Relaxed surfaces of GaSc3O6 (Ia-3)

Miller indices refer to the conventional cell with roughly a = 9.7 Å. A slab's termination, or an adsorbate's site, needn't be the most stable one. Unless it was free, the lattice is the bulk crystal's, which may come from another functional.

A (332) slab (20 Ga, 120 O and 60 Sc atoms), relaxed in r2SCAN+rVV10 with the first 82 atoms held:
200
Lattice="13.6863 0 0 0 16.0486 0 0 0 26.1632" pbc="T T F"
Sc 5.132 3.98 11.013
Sc 11.976 3.98 11.013
O 11.768 15.46 11.048
O 5.248 15.965 11.049
Sc 7.104 0.841 11.136
Sc 1.971 3.536 11.092
O 0.269 4.721 11.133
O 13.632 12.511 11.123
O 8.707 15.507 11.13
O 5.285 7.561 11.167
O 8.347 7.654 11.151
O 10.534 12.963 11.236
O 3.476 12.412 11.333
Ga 3.422 0.729 11.372
Ga 10.265 0.729 11.372
O 3.367 5.096 11.411
O 9.996 4.544 11.508
Sc 13.426 0.618 11.607
O 11.822 2.001 11.614
O 6.897 4.997 11.62
O 1.558 9.946 11.577
O 12.183 9.854 11.593
O 6.574 12.786 11.611
O 1.595 1.542 11.695
O 8.761 2.047 11.696
Sc 1.711 13.527 11.731
Sc 8.554 13.527 11.731
Sc 4.872 13.971 11.652
O 5.016 10.176 11.982
Sc 12.236 13.749 12.123
Sc 10.525 11.053 12.168
O 3.098 14.98 12.246
O 13.363 7.035 12.284
Ga 0 10.942 12.403
Ga 6.843 10.942 12.403
O 0.323 14.85 12.523
O 10.588 6.904 12.561
Sc 3.161 10.831 12.639
Sc 1.45 8.135 12.684
O 8.67 11.709 12.825
O 4.925 3.789 13.111
O 12.091 4.294 13.112
Sc 5.132 8.357 13.076
Sc 11.976 8.357 13.076
O 6.789 0.839 13.187
O 1.864 3.835 13.193
Sc 0.26 5.217 13.2
Sc 8.814 7.913 13.155
O 7.112 9.098 13.196
O 12.129 11.938 13.23
O 1.503 12.031 13.214
O 3.691 1.292 13.299
O 10.319 0.74 13.396
Ga 3.422 5.106 13.435
Ga 10.265 5.106 13.435
O 10.21 9.473 13.474
O 3.153 8.921 13.571
O 8.401 14.323 13.64
O 13.417 1.115 13.674
Sc 11.715 2.299 13.715
Sc 6.583 4.995 13.671
O 4.979 6.378 13.677
O 0.054 9.374 13.684
O 5.34 14.231 13.656
Sc 1.711 1.855 13.794
Sc 8.554 1.855 13.794
O 8.438 5.919 13.758
O 1.918 6.424 13.759
O 11.86 14.553 14.045
Sc 5.393 2.077 14.186
Sc 3.682 15.43 14.231
O 9.941 3.309 14.31
O 6.52 11.412 14.347
Ga 0 15.319 14.467
Ga 6.843 15.319 14.467
O 7.166 3.178 14.587
O 3.745 11.281 14.624
Sc 8.294 12.512 14.747
Sc 10.004 15.208 14.702
O 1.827 0.037 14.888
Sc 5.132 12.734 15.14
Sc 11.976 12.734 15.14
O 1.57 1.028 7.495
O 12.16 1.051 7.542
O 5.13 1.595 7.966
Sc 10.649 2.203 8.224
O 13.473 14.19 8.281
O 8.568 2.724 8.377
Sc 3.073 1.981 8.509
Ga 6.868 2.04 8.476
Ga 13.682 2.007 8.455
O 10.555 14.027 8.558
Sc 1.4 15.396 8.581
O 1.769 11.067 8.924
O 12.118 11.445 8.859
Sc 12.002 15.489 8.853
O 7.154 0.167 8.985
Sc 5.12 15.722 9.04
O 1.45 3.067 9.091
O 12.144 3.101 9.096
O 6.808 8.196 9.059
O 4.813 11.193 9.06
Sc 0.211 12.404 9.076
Sc 8.884 15.095 9.138
O 3.564 8.543 9.31
O 3.156 0.147 9.446
O 10.226 0.638 9.361
O 10.308 8.215 9.372
O 13.469 8.361 9.424
Ga 10.539 12.371 9.41
O 5.28 5.457 9.546
O 8.416 5.596 9.515
Ga 3.267 12.108 9.451
O 5.118 13.809 9.478
O 0.07 0.447 9.612
Sc 11.783 9.498 9.594
Sc 6.487 12.265 9.648
O 8.259 13.236 9.574
O 2.036 13.605 9.552
Sc 1.683 9.122 9.67
Sc 8.497 9.069 9.777
Sc 5.34 9.332 9.945
O 11.921 5.891 10.051
Ga 6.835 6.532 10.092
O 9.929 10.703 10.11
Sc 3.775 6.691 10.18
O 6.567 2.615 10.266
Ga 13.564 6.644 10.439
O 3.75 2.487 10.497
Sc 8.307 3.89 10.54
Sc 10.047 6.476 10.469
O 7.136 10.492 10.474
O 1.76 7.26 10.725
O 13.654 5.151 15.236
O 11.704 8.171 15.218
O 5.269 8.671 15.188
Sc 1.995 12.225 15.203
O 0.301 13.437 15.247
O 5.287 0.257 15.324
O 8.334 0.357 15.305
Sc 7.112 9.569 15.271
O 3.491 5.064 15.411
O 10.504 5.638 15.372
O 8.684 8.154 15.365
O 3.345 13.828 15.464
Ga 3.435 9.356 15.564
Ga 10.245 9.414 15.578
O 10.01 13.276 15.557
O 12.133 2.532 15.694
O 1.589 2.592 15.688
Sc 4.792 6.659 15.67
O 6.539 5.653 15.78
Sc 8.54 6.127 15.791
Sc 13.401 9.305 15.806
O 1.635 10.234 15.812
O 8.771 10.818 15.76
O 11.775 10.781 15.762
O 6.914 13.758 15.782
Sc 1.698 6.221 15.939
O 5.133 2.93 16.177
Sc 12.302 6.303 16.167
O 3.113 7.634 16.262
Sc 10.504 3.724 16.414
O 13.39 15.748 16.39
Ga 6.993 3.414 16.477
O 0.224 7.525 16.484
Sc 3.071 3.483 16.666
O 10.605 15.567 16.712
Ga 0.012 3.687 16.794
Sc 1.496 0.856 16.913
O 8.547 4.342 16.864
Sc 12.025 1.13 17.072
Sc 5.145 1.01 17.233
O 4.855 12.613 17.212
Sc 0.339 13.965 17.197
Sc 8.782 0.644 17.296
O 1.586 4.672 17.339
O 12.113 4.656 17.338
O 6.818 9.762 17.288
O 12.178 13.112 17.314
O 1.863 12.493 17.372
Ga 10.125 13.843 17.423
Ga 3.501 14.068 17.372
O 7.071 1.767 17.494
O 10.216 1.996 17.513
O 3.291 1.634 17.553
O 10.231 9.589 17.573
O 3.68 10.024 17.569
O 0.02 2.016 17.783
O 13.478 10.204 17.841
Sc 1.749 10.571 17.765
Sc 8.582 10.779 17.805
Sc 11.652 11.062 17.761
Sc 6.671 13.823 17.822
O 2 15.059 17.792
O 5.026 15.099 17.937
Sc 5.431 10.868 18.039
O 8.476 14.761 18.002
O 9.941 12.21 18.271
O 7.025 12.024 18.627
